Relaxed crystal structures

HfTa2Si6 (C222), relaxed in r2SCAN:
{"group": "C222", "cell": {"a": 4.841, "b": 8.335, "c": 6.636}, "sites": [["Hf", "2a", 0, 0, 0], ["Ta", "4k", 0.25, 0.25, 0.3326], ["Si", "4g", 0, 0.3445, 0], ["Si", "8l", 0.2395, 0.4187, 0.6632]]}
